Relaxed structures: CdBr2 on PbBi2Te4

In the stack, the two sheets are strained by up to about 3% to share a cell.

The stack (Bi6Br8Cd4Pb3Te12), relaxed in r2SCAN+rVV10:
33
Lattice="7.8211 0 0 3.9106 6.7733 0 0 0 32.0997" pbc="T T F"
Te 5.216 0 7.063
Te 1.305 2.258 7.063
Te 5.216 4.515 7.062
Bi 6.52 2.259 8.704
Bi 2.607 4.516 8.704
Bi 6.52 6.772 8.704
Te 0.002 0 10.722
Te 3.912 2.258 10.722
Te 7.823 4.516 10.718
Pb 5.216 0 12.666
Pb 1.306 2.257 12.667
Pb 5.214 4.516 12.667
Te 2.604 0.007 14.611
Te 6.515 2.251 14.614
Te 2.618 4.515 14.61
Bi 7.82 0.003 16.631
Bi 3.912 2.254 16.63
Bi 7.826 4.517 16.623
Te 9.114 2.271 18.273
Te 5.236 4.513 18.261
Te 9.118 6.763 18.279
Br 2.278 1.283 21.911
Br 6.186 1.314 21.902
Br 4.196 4.691 21.925
Br 8.125 4.681 21.888
Cd 0.307 0.175 23.528
Cd 4.223 0.166 23.516
Cd 2.256 3.554 23.522
Cd 6.174 3.559 23.52
Br 4.219 2.426 25.133
Br 8.133 2.43 25.137
Br 6.173 5.809 25.135
Br 10.075 5.819 25.136
